Relaxed point defects in ScAuSn (F-43m)

Each is one defect in a periodic cell, named by the atoms that it adds and removes. Nearby atoms may have rearranged, and its site needn't be the most stable one. Unless it was free, the lattice is the bulk crystal's, which may come from another functional.

One Sn vacancy (Au16Sc16Sn15, atomic moments summing to 1.2 μB), relaxed in r2SCAN:
47
Lattice="-6.4647 6.4647 -6.4647 6.4647 6.4647 -6.4647 -6.4647 -6.4647 -6.4647" pbc="T T T"
Sn -6.466 6.462 -16.158
Au -8.086 1.62 -14.547
Au -4.856 4.852 -14.545
Sc -6.475 0.006 -12.927
Sc -9.712 3.215 -12.889
Sn -6.471 3.213 -12.923
Sc -3.229 3.233 -12.936
Sn -3.244 6.479 -12.946
Au -8.086 -1.614 -11.313
Au -11.328 1.595 -11.338
Au -4.84 1.615 -11.318
Au -8.072 4.842 -11.312
Au -1.608 4.849 -11.318
Sc -9.712 0.045 -9.718
Sn -6.47 0.009 -9.72
Sc -3.229 -0.002 -9.7
Sc -6.443 3.231 -9.702
Sn -3.212 3.233 -9.701
Sc 0.089 3.232 -9.701
Sc 3.217 6.42 -9.684
Sn -6.471 6.455 -9.682
Sc -3.23 6.466 -9.703
Sn -0.001 6.468 -9.706
Sc 0.001 9.697 -9.701
Sn 3.226 9.696 -9.7
Au -4.856 -1.612 -8.081
Au -8.071 1.62 -8.091
Au -1.608 1.615 -8.084
Au -4.84 4.848 -8.085
Au 1.601 4.867 -8.066
Sn -6.466 -3.225 -6.471
Sc -6.472 0.003 -6.473
Sn -3.244 -0.013 -6.454
Sc -0.008 -0.005 -6.465
Sc -3.23 3.23 -6.467
Sn -0.001 3.227 -6.465
Sc 3.217 3.249 -6.513
Sn -6.471 3.251 -6.477
Sn -3.226 6.462 -6.471
Sn 3.237 6.466 -6.467
Au -4.858 1.612 -4.857
Au 1.607 1.611 -4.856
Au 4.845 4.846 -4.855
Sc 0.001 3.231 -3.236
Sn 3.226 3.232 -3.237
Au -1.62 1.613 -1.623
Sc -0.01 -0.008 -0.012

One Sn vacancy (Au16Sc16Sn15, charge -4), relaxed in r2SCAN:
47
Lattice="-6.4647 6.4647 -6.4647 6.4647 6.4647 -6.4647 -6.4647 -6.4647 -6.4647" pbc="T T T"
Sn -6.469 6.457 -16.191
Au -4.835 4.867 -14.562
Au -8.095 1.629 -14.531
Au -1.625 8.069 -14.539
Sc -6.49 0.025 -12.908
Sn -3.263 0.016 -12.917
Sc -3.233 3.232 -12.933
Sn -6.462 3.26 -12.939
Sn -3.204 6.449 -12.915
Sn 0.002 9.67 -12.925
Au -8.096 -1.599 -11.304
Au -11.305 1.604 -11.329
Au -4.884 1.639 -11.294
Au -1.582 4.824 -11.292
Sn -6.462 -0.007 -9.673
Sc -3.233 0.001 -9.701
Sc -9.697 0.157 -9.701
Sc -6.66 3.23 -9.703
Sn -3.233 3.232 -9.701
Sc 0.194 3.233 -9.701
Sc -3.233 6.461 -9.701
Sn -0.003 6.472 -9.672
Sc 0 9.697 -9.701
Au -4.835 -1.629 -8.066
Au -1.581 1.641 -8.109
Au -4.886 4.822 -8.111
Au 1.623 4.859 -8.074
Sc 3.231 3.232 -6.628
Sn -6.469 -3.258 -6.475
Sn -3.204 0.018 -6.485
Sc 0.023 0.026 -6.496
Sc -3.233 3.232 -6.472
Sn -0.003 3.261 -6.461
Sc -6.489 6.437 -6.496
Sn -3.261 6.446 -6.486
Sc -6.442 -0.028 -6.443
Sc -3.232 -3.233 -6.311
Au -1.625 -1.606 -4.864
Au 1.628 1.629 -4.87
Au 4.834 4.836 -4.871
Au -4.837 1.598 -4.84
Sn 0.002 0.007 -3.264
Sc -3.234 -0.159 -3.237
Sn -3.233 3.233 -3.235
Sc -0.001 3.231 -3.236
Sn 3.232 3.234 -3.235
Au -1.63 1.597 -1.632

One Sn vacancy (Au36Sc36Sn35, charge -2), relaxed in r2SCAN:
107
Lattice="0 -6.4647 12.9295 12.9295 0 6.4647 -6.4647 12.9295 0" pbc="T T T"
Au 1.595 1.587 1.645
Au -1.609 4.852 1.611
Sn -0.014 -0.008 3.24
Sc 3.231 0.034 3.232
Sc 0.096 3.245 3.243
Sc 3.231 6.365 3.23
Sc -3.221 6.472 3.227
Sn -0.016 6.479 3.233
Sn -3.243 9.716 3.228
Sc 0.001 9.69 3.224
Au 4.874 1.594 4.816
Au 1.599 4.877 4.826
Au 4.846 8.074 4.846
Au 1.624 11.3 4.846
Au 1.605 -1.618 4.858
Au -1.612 1.623 4.851
Au -1.634 8.101 4.854
Sc 3.222 3.25 6.261
Sn 6.458 3.235 6.447
Sc 6.465 6.462 6.449
Sc 0.006 0.015 6.458
Sn 3.23 0.008 6.454
Sc 6.47 -0.007 6.455
Sn 9.692 -0.007 6.457
Sc -3.216 3.243 6.465
Sc 9.705 3.239 6.463
Sn 0.003 3.254 6.461
Sn -3.243 6.472 6.464
Sc -0.014 6.482 6.47
Sn 3.215 6.465 6.458
Sc -3.241 9.71 6.476
Sn -0.008 9.701 6.466
Sc 3.231 9.678 6.461
Sn 6.458 9.691 6.46
Sc 6.461 12.92 6.465
Au 4.848 -1.613 8.087
Au 1.623 1.625 8.059
Au 8.083 1.615 8.074
Au 4.843 4.846 8.052
Au -1.621 4.868 8.09
Au -4.851 8.086 8.088
Au 1.607 8.088 8.09
Au 8.081 8.082 8.075
Au 4.839 11.305 8.072
Sn 3.232 3.235 9.649
Sc 0.009 -3.224 9.712
Sn 3.228 -3.232 9.735
Sc 6.457 -3.23 9.714
Sn 0.01 0.001 9.693
Sc 3.227 0.007 9.701
Sn 6.465 0.002 9.691
Sc 9.707 0.007 9.696
Sn -3.228 3.235 9.698
Sc 0.012 3.236 9.683
Sc 6.466 3.241 9.683
Sn 9.719 3.235 9.687
Sc -3.232 6.478 9.715
Sn -0.009 6.476 9.71
Sc 3.237 6.458 9.682
Sn 6.459 6.459 9.68
Sn 3.23 9.697 9.701
Sc 6.466 9.699 9.695
Au 1.622 -1.619 11.333
Au 8.087 -1.604 11.309
Au -1.604 1.616 11.31
Au 4.854 1.626 11.3
Au -4.857 4.846 11.31
Au 1.622 4.848 11.306
Au 8.084 4.854 11.303
Au -1.623 8.09 11.343
Au 4.852 8.075 11.309
Sn 0.009 -3.24 12.937
Sn 6.467 -3.225 12.936
Sc 9.7 -3.23 12.927
Sn 12.923 -3.236 12.931
Sn -3.228 0.001 12.927
Sc 0.012 -0.001 12.941
Sn 3.24 -0.005 12.926
Sc 6.479 0.014 12.931
Sn 9.704 0.006 12.927
Sc -3.228 3.235 12.923
Sn 0.004 3.23 12.921
Sc 3.235 3.222 12.922
Sn 6.467 3.237 12.919
Sn -3.242 6.469 12.939
Sc 0 6.47 12.936
Sn 3.231 6.46 12.921
Sc 6.468 6.466 12.928
Sc 3.235 -3.235 13.132
Au 8.091 -4.853 14.536
Au 11.318 -1.612 14.547
Au 1.62 1.612 14.536
Au 8.094 1.634 14.535
Au -1.612 4.842 14.531
Au 4.848 4.844 14.54
Au 4.877 -1.599 14.563
Sn 0.006 6.451 16.142
Sc 6.424 -3.221 16.153
Sn 9.684 -3.232 16.156
Sn 6.476 0.008 16.159
Sc 9.702 0.011 16.16
Sn 3.232 3.201 16.15
Sc 6.467 3.225 16.164
Sc 3.234 6.457 16.156
Sn 6.458 6.462 16.156
Au 11.31 -4.852 17.775
Au 8.09 -1.608 17.778

One Sn vacancy (Au36Sc36Sn35, charge -1, atomic moments summing to 1.9 μB), relaxed in r2SCAN:
107
Lattice="0 -6.4647 12.9295 12.9295 0 6.4647 -6.4647 12.9295 0" pbc="T T T"
Au 1.603 1.605 1.6
Au -1.608 4.848 1.616
Sn 0.006 0.004 3.236
Sc 3.236 0.08 3.234
Sc 0.086 3.234 3.231
Sc 3.234 6.388 3.23
Sc -3.225 6.465 3.229
Sn 0.001 6.458 3.224
Sn -3.235 9.714 3.231
Sc 0 9.696 3.227
Au 1.617 -1.611 4.848
Au -1.605 1.618 4.846
Au 4.847 8.072 4.844
Au 1.619 11.306 4.849
Au 4.859 1.605 4.862
Au 1.608 4.865 4.864
Au -1.619 8.084 4.851
Sc 3.234 3.23 6.39
Sc 0.008 0.006 6.464
Sn 3.224 0.002 6.46
Sc 6.468 -0.003 6.467
Sn 9.693 -0.006 6.461
Sc -3.223 3.228 6.464
Sn 0.005 3.225 6.463
Sn 6.462 3.238 6.458
Sc 9.7 3.24 6.465
Sn -3.237 6.465 6.467
Sc -0.002 6.465 6.471
Sn 3.242 6.459 6.462
Sc 6.466 6.459 6.463
Sn 9.694 6.46 6.463
Sc -3.237 9.705 6.468
Sn -0.004 9.694 6.467
Sc 3.238 9.685 6.462
Sn 6.461 9.687 6.459
Au 4.85 -1.619 8.087
Au 1.618 1.617 8.077
Au 8.087 1.616 8.082
Au 4.85 4.846 8.075
Au -1.617 4.85 8.087
Au -4.851 8.083 8.085
Au 1.617 8.078 8.084
Au 8.084 8.082 8.081
Au 4.85 11.31 8.075
Sc -0.003 -3.226 9.702
Sn 3.228 -3.234 9.716
Sc 6.465 -3.239 9.708
Sn -0.002 -0.001 9.693
Sc 3.227 0.001 9.698
Sn 6.467 -0.001 9.695
Sc 9.708 0.003 9.7
Sn -3.234 3.229 9.702
Sc 0.004 3.228 9.697
Sn 3.228 3.232 9.676
Sc 6.471 3.239 9.691
Sn 9.718 3.233 9.695
Sc -3.23 6.468 9.707
Sn -0.005 6.465 9.703
Sc 3.237 6.459 9.695
Sn 6.463 6.463 9.693
Sn 3.237 9.696 9.698
Sc 6.471 9.7 9.7
Au 1.614 -1.617 11.316
Au 8.086 -1.613 11.313
Au -1.616 1.613 11.314
Au 4.851 1.621 11.307
Au -4.854 4.845 11.312
Au 1.616 4.847 11.313
Au 8.086 4.849 11.312
Au -1.618 8.081 11.323
Au 4.849 8.08 11.314
Sn -0.002 -3.228 12.929
Sn 6.461 -3.239 12.936
Sc 9.694 -3.235 12.934
Sn 12.926 -3.232 12.926
Sc 0.005 -0.002 12.932
Sn 3.221 -0.005 12.926
Sc 6.47 0.003 12.926
Sn 9.703 0.003 12.926
Sc -3.227 3.234 12.934
Sn -0.005 3.23 12.93
Sc 3.229 3.228 12.927
Sn 6.464 3.232 12.925
Sn -3.23 6.466 12.936
Sc -0.004 6.468 12.937
Sn 3.224 6.464 12.929
Sc 6.465 6.467 12.929
Sc 3.231 -3.231 13.006
Au 8.073 -4.848 14.549
Au 4.86 -1.599 14.532
Au 11.311 -1.616 14.545
Au 1.617 1.61 14.545
Au 8.084 1.615 14.544
Au 4.845 4.844 14.543
Au -1.617 4.852 14.547
Sn 6.456 -6.464 16.155
Sc 6.383 -3.23 16.165
Sn 9.675 -3.233 16.157
Sn 6.462 -0.007 16.169
Sc 9.696 -0.005 16.167
Sn 3.229 3.211 16.156
Sc 6.463 3.223 16.162
Sc 3.226 6.463 16.157
Sn 6.457 6.46 16.157
Au 11.307 -4.85 17.773
Au 8.076 -1.618 17.776
Sc 6.464 6.462 19.391

One Sn vacancy (Au36Sc36Sn35, charge +1, atomic moments summing to 0.6 μB), relaxed in r2SCAN:
107
Lattice="0 -6.4647 12.9295 12.9295 0 6.4647 -6.4647 12.9295 0" pbc="T T T"
Sc 0.016 0.016 0.016
Sn -3.234 6.469 0.001
Au 1.613 1.626 1.614
Au -1.623 4.853 1.617
Sc 3.239 -0.003 3.236
Sc -0.003 3.241 3.249
Sc 3.232 6.379 3.238
Sc -3.233 6.464 3.235
Sn 0.003 6.456 3.221
Sn -3.23 9.701 3.23
Sc 0.007 9.691 3.233
Sn 0.008 0.014 3.255
Au 4.853 1.627 4.844
Au 4.841 8.078 4.846
Au 1.613 11.322 4.849
Au 1.611 -1.621 4.853
Au -1.634 1.611 4.85
Au 1.597 4.841 4.871
Au -1.612 8.078 4.851
Sn 3.207 0.011 6.45
Sc 6.451 0.014 6.447
Sc -0.007 0 6.468
Sn 9.692 0.005 6.463
Sn -0.009 3.213 6.468
Sc 3.223 3.238 6.463
Sc 9.699 3.237 6.469
Sn 6.453 3.261 6.455
Sn -3.236 6.463 6.463
Sc -0.002 6.458 6.468
Sn 3.244 6.462 6.46
Sc 6.47 6.468 6.47
Sc -3.231 9.693 6.46
Sn -0.002 9.7 6.458
Sc 3.234 9.7 6.46
Sn 6.461 9.698 6.464
Au 4.85 -1.607 8.067
Au 1.611 1.612 8.086
Au 8.067 1.617 8.071
Au -1.618 4.848 8.082
Au 4.85 4.853 8.087
Au -4.846 8.082 8.082
Au 1.619 8.08 8.073
Au 8.083 8.086 8.084
Au 4.853 11.325 8.074
Sc 0.005 -3.229 9.695
Sn 3.231 -3.227 9.692
Sn -0.007 0 9.696
Sc 3.234 0.002 9.699
Sn 6.457 0 9.691
Sc 9.685 0.002 9.693
Sn -3.238 3.237 9.71
Sc 0.002 3.232 9.7
Sn 3.228 3.229 9.693
Sc 6.46 3.232 9.705
Sn 9.69 3.236 9.693
Sc -3.229 6.464 9.693
Sn 0.002 6.462 9.693
Sc 3.236 6.463 9.695
Sn 6.464 6.465 9.698
Sc 0.001 9.697 9.686
Sn 3.241 9.7 9.693
Sc 6.469 9.696 9.696
Au 1.615 -1.611 11.306
Au 8.076 -1.615 11.308
Au -1.617 1.619 11.313
Au 4.849 1.612 11.319
Au 1.623 4.846 11.313
Au 8.078 4.846 11.316
Au -4.854 4.86 11.324
Au -1.606 8.077 11.302
Au 4.851 8.081 11.311
Sn 6.472 -3.254 12.925
Sn 0.005 -3.203 12.936
Sc 3.248 -3.227 12.923
Sc 9.703 -3.232 12.925
Sc 0 0.004 12.931
Sn 3.218 -0.012 12.934
Sc 6.464 -0.008 12.932
Sn 9.688 -0.003 12.93
Sc -3.229 3.23 12.934
Sn 0.005 3.227 12.929
Sc 3.236 3.23 12.937
Sn 6.46 3.23 12.932
Sc 9.691 3.228 12.936
Sn -3.206 6.48 12.941
Sc 0.014 6.463 12.926
Sn 3.238 6.46 12.927
Sc 6.467 6.467 12.931
Sn 6.462 9.695 12.93
Au 8.1 -4.854 14.543
Au 4.87 -1.628 14.533
Au 11.309 -1.617 14.546
Au -1.606 4.843 14.54
Au 1.624 1.607 14.552
Au 8.072 1.612 14.551
Au 4.852 4.847 14.552
Sc 6.485 -3.226 16.15
Sn -0.007 6.475 16.135
Sn 9.701 -3.23 16.164
Sn 6.457 -0.004 16.181
Sc 9.697 0.001 16.166
Sn 3.228 3.219 16.157
Sc 6.466 3.232 16.169
Sc 3.247 6.464 16.168
Sn 6.466 6.467 16.163
Au 11.323 -4.847 17.788
Au 8.089 -1.61 17.782

One Sn vacancy (Au16Sc16Sn15, charge +2), relaxed in HSE06:
47
Lattice="-6.4647 6.4647 -6.4647 6.4647 6.4647 -6.4647 -6.4647 -6.4647 -6.4647" pbc="T T T"
Sc -3.234 6.406 -16.162
Au -4.867 4.838 -14.529
Au -1.628 8.083 -14.55
Sc -0.023 6.485 -12.95
Sn -9.661 0.009 -12.922
Sn -6.48 3.192 -12.918
Sc -3.233 3.232 -12.925
Sn -3.269 6.474 -12.938
Sn -0.016 9.737 -12.942
Au -1.599 -1.598 -11.303
Au -11.306 1.615 -11.315
Au -4.84 1.607 -11.323
Au -1.627 4.858 -11.323
Au 1.596 8.092 -11.331
Sn -6.48 0.013 -9.738
Sc -3.233 0.005 -9.699
Sn 0.014 0.013 -9.657
Sc -6.442 3.234 -9.697
Sn -3.235 3.233 -9.698
Sc -0.024 3.233 -9.697
Sc -3.234 6.46 -9.698
Sn 0.014 6.455 -9.736
Sc -0.001 9.698 -9.698
Au -8.063 -4.838 -8.064
Au -4.867 -1.599 -8.092
Au -1.627 1.608 -8.073
Au 1.626 4.846 -8.085
Au -4.84 4.859 -8.072
Au -1.6 8.066 -8.092
Sn -6.451 -3.191 -6.453
Sc -3.234 -3.232 -6.525
Sn -3.269 -0.007 -6.456
Sc -3.234 3.232 -6.471
Sn 0.014 3.194 -6.477
Sc 0.022 6.444 -6.486
Sn 3.265 6.456 -6.475
Sc -6.446 -6.445 -6.447
Sc -0.023 -0.019 -6.446
Sc 3.231 3.233 -6.406
Au -1.627 -1.617 -4.851
Au -1.6 4.838 -4.865
Au 1.596 1.6 -4.839
Sn -0.016 -0.012 -3.194
Sc -3.233 0.061 -3.233
Sn -3.234 3.23 -3.233
Sc -0.001 3.232 -3.232
Sn 3.231 3.233 -3.234

One Sn vacancy (Au16Sc16Sn15, charge -2), relaxed in HSE06:
47
Lattice="-6.4647 6.4647 -6.4647 6.4647 6.4647 -6.4647 -6.4647 -6.4647 -6.4647" pbc="T T T"
Au -4.866 8.038 -17.746
Sn -3.234 3.236 -16.16
Sn -6.487 6.439 -16.165
Au -8.107 1.636 -14.515
Au -4.858 4.846 -14.538
Sn -9.711 -0.002 -12.926
Sc -6.481 0.018 -12.923
Sn -6.481 3.242 -12.916
Sc -3.233 3.233 -12.939
Sn -3.221 6.466 -12.934
Sc -0.017 12.908 -12.941
Au -4.862 1.619 -11.31
Au -1.602 4.844 -11.307
Au -4.826 8.101 -11.345
Au 1.606 8.088 -11.32
Sn -3.234 -3.23 -9.697
Sc -9.7 0.034 -9.699
Sn -6.445 -0.023 -9.695
Sc -3.232 -0.007 -9.698
Sc -6.531 3.228 -9.696
Sn -3.233 3.232 -9.697
Sc 0.071 3.228 -9.7
Sc -3.234 6.468 -9.697
Sn -0.02 6.49 -9.697
Sc -0.038 9.698 -9.698
Au -8.074 -4.843 -8.075
Au -8.066 1.575 -8.117
Au -1.603 1.622 -8.087
Au -4.864 4.842 -8.089
Au 1.6 4.892 -8.121
Au -4.825 -1.636 -8.05
Sc 3.232 3.231 -6.693
Sn -6.454 -3.244 -6.454
Sc -6.45 -0.021 -6.457
Sn -3.221 0.002 -6.458
Sc 0.012 0.02 -6.474
Sn -6.479 3.218 -6.478
Sc -3.233 3.233 -6.458
Sn 0.014 3.246 -6.478
Sn 3.218 6.464 -6.473
Sc -3.237 -3.234 -6.24
Au -1.61 4.845 -4.854
Au 4.822 4.828 -4.882
Au -1.6 -1.571 -4.814
Sc -3.234 -0.014 -3.234
Sn 0.019 0.026 -3.232
Sc 0.036 3.232 -3.233

One Sn vacancy (Au16Sc16Sn15, charge -3, atomic moments summing to 0.6 μB), relaxed in HSE06:
47
Lattice="-6.4647 6.4647 -6.4647 6.4647 6.4647 -6.4647 -6.4647 -6.4647 -6.4647" pbc="T T T"
Au -4.855 8.048 -17.776
Sn -3.234 3.236 -16.16
Sn -6.478 6.447 -16.18
Au -8.103 1.634 -14.522
Au -4.845 4.857 -14.549
Sc -6.489 0.025 -12.911
Sn -3.256 0.011 -12.922
Sc -3.233 3.233 -12.934
Sn -6.471 3.251 -12.928
Sn -3.213 6.456 -12.921
Sn -0.006 9.676 -12.931
Au -8.087 -1.608 -11.309
Au -4.874 1.631 -11.298
Au -1.59 4.832 -11.296
Au 1.618 8.076 -11.31
Sn -3.234 -3.231 -9.697
Sn -6.454 -0.015 -9.681
Sc -3.233 -0.002 -9.698
Sc -9.7 0.098 -9.701
Sc -6.601 3.229 -9.697
Sn -3.231 3.232 -9.697
Sc 0.147 3.231 -9.699
Sc 3.228 6.376 -9.696
Sc -3.233 6.464 -9.698
Sn -0.013 6.483 -9.679
Sc -0.02 9.698 -9.698
Au -4.829 -1.632 -8.057
Au -8.074 1.583 -8.086
Au -1.59 1.633 -8.099
Au -4.875 4.831 -8.101
Au 1.608 4.883 -8.088
Au 4.843 8.075 -8.085
Sc 3.23 3.234 -6.659
Sn -6.462 -3.253 -6.465
Sn -3.213 0.012 -6.472
Sc 0.019 0.025 -6.487
Sc -3.233 3.234 -6.464
Sn 0.005 3.257 -6.466
Sc -6.487 6.437 -6.488
Sn -3.255 6.452 -6.476
Sc -6.444 -0.027 -6.445
Sc -3.236 -3.235 -6.275
Au 1.633 1.632 -4.874
Au 4.827 4.832 -4.875
Au -1.609 -1.583 -4.844
Sn 0.01 0.018 -3.247
Sc 0.017 3.233 -3.233
